Relaxed structures: SnS2

In SnS2, one Sn atom in 12 (site 2 of 2) was replaced by Be or Rh. All runs used one cell of 36 atoms, in which the atoms and the lattice relaxed.

SnS2 (R-3m), relaxed in LDA (SIESTA):
{"group": "R-3m", "cell": {"a": 3.666, "c": 49.69}, "sites": [["S", "6c", 0, 0, 0.1415], ["S", "6c", 0, 0, 0.2515], ["S", "6c", 0, 0, 0.3632], ["Sn", "3a", 0, 0, 0], ["Sn", "6c", 0, 0, 0.445]]}

Rh substituting for Sn (site 2 of 2) in SnS2 (R-3m), 1 in 12, spin-polarized, relaxed in r2SCAN+D3(BJ) (our DFT code):
{"group": "R3m", "cell": {"a": 7.314, "c": 52.247}, "sites": [["Rh", "3a", 0, 0, 0.5529], ["S", "3a", 0, 0, 0.1412], ["S", "3a", 0, 0, 0.2494], ["S", "3a", 0, 0, 0.3603], ["S", "3a", 0, 0, 0.6379], ["S", "3a", 0, 0, 0.7518], ["S", "3a", 0, 0, 0.8597], ["S", "9b", 0.0003, 0.5001, 0.3605], ["S", "9b", 0.0009, 0.5004, 0.6378], ["S", "9b", 0.0015, 0.5008, 0.7516], ["S", "9b", 0.002, 0.501, 0.1408], ["S", "9b", 0.0245, 0.5123, 0.247], ["S", "9b", 0.1758, 0.3516, 0.1957], ["Sn", "3a", 0, 0, 0.4459], ["Sn", "3a", 0, 0, 0.9993], ["Sn", "9b", 0.0043, 0.5022, 0.555], ["Sn", "9b", 0.1668, 0.3335, 0.7797], ["Sn", "9b", 0.1669, 0.3337, 0.3324]]}

Rh substituting for Sn (site 2 of 2) in SnS2 (R-3m), 1 in 12, spin-polarized, relaxed in rVV10 (our DFT code):
{"group": "R3m", "cell": {"a": 7.488, "c": 51.079}, "sites": [["Rh", "3a", 0, 0, 0.5529], ["S", "3a", 0, 0, 0.1428], ["S", "3a", 0, 0, 0.2503], ["S", "3a", 0, 0, 0.3614], ["S", "3a", 0, 0, 0.6366], ["S", "3a", 0, 0, 0.7509], ["S", "3a", 0, 0, 0.8583], ["S", "9b", 0.0008, 0.5004, 0.3616], ["S", "9b", 0.0016, 0.5008, 0.6366], ["S", "9b", 0.0021, 0.5011, 0.7507], ["S", "9b", 0.0026, 0.5013, 0.1423], ["S", "9b", 0.0257, 0.5129, 0.2477], ["S", "9b", 0.1773, 0.3547, 0.1945], ["Sn", "3a", 0, 0, 0.4461], ["Sn", "3a", 0, 0, 0.9993], ["Sn", "9b", 0.0036, 0.5018, 0.5547], ["Sn", "9b", 0.1669, 0.3337, 0.3323], ["Sn", "9b", 0.1669, 0.3337, 0.7801]]}

Rh substituting for Sn (site 2 of 2) in SnS2 (R-3m), 1 in 12, spin-polarized, relaxed in HSE06+D3(BJ) (our DFT code):
{"group": "R3m", "cell": {"a": 7.241, "c": 50.495}, "sites": [["Rh", "3a", 0, 0, 0.9475], ["S", "3a", 0, 0, 0.139], ["S", "3a", 0, 0, 0.25], ["S", "3a", 0, 0, 0.3577], ["S", "3a", 0, 0, 0.6411], ["S", "3a", 0, 0, 0.7487], ["S", "3a", 0, 0, 0.863], ["S", "9b", 0.0178, 0.5089, 0.6385], ["S", "9b", 0.167, 0.334, 0.4721], ["S", "9b", 0.1674, 0.3348, 0.1963], ["S", "9b", 0.1678, 0.3356, 0.0823], ["S", "9b", 0.1682, 0.3364, 0.6915], ["S", "9b", 0.1793, 0.3586, 0.5859], ["Sn", "3a", 0, 0, 0.0541], ["Sn", "3a", 0, 0, 0.5007], ["Sn", "9b", 0.0002, 0.5001, 0.0533], ["Sn", "9b", 0.0004, 0.5002, 0.501], ["Sn", "9b", 0.1688, 0.3377, 0.2784]]}

Rh substituting for Sn (site 2 of 2) in SnS2 (R-3m), 1 in 12, spin-polarized, relaxed in LDA (SIESTA) (doubtful):
{"group": "R3m", "cell": {"a": 7.339, "c": 48.122}, "sites": [["Rh", "3a", 0, 0, 0.9468], ["S", "3a", 0, 0, 0.1372], ["S", "3a", 0, 0, 0.248], ["S", "3a", 0, 0, 0.3552], ["S", "3a", 0, 0, 0.6436], ["S", "3a", 0, 0, 0.7505], ["S", "3a", 0, 0, 0.8651], ["S", "9b", 0.0248, 0.5124, 0.6403], ["S", "9b", 0.1675, 0.335, 0.4701], ["S", "9b", 0.168, 0.3359, 0.1984], ["S", "9b", 0.1681, 0.3363, 0.0841], ["S", "9b", 0.1682, 0.3365, 0.6892], ["S", "9b", 0.1813, 0.3625, 0.5847], ["Sn", "3a", 0, 0, 0.0538], ["Sn", "3a", 0, 0, 0.5005], ["Sn", "9b", 0.0003, 0.5002, 0.5012], ["Sn", "9b", 0.0005, 0.5003, 0.0529], ["Sn", "9b", 0.1674, 0.3349, 0.2789]]}
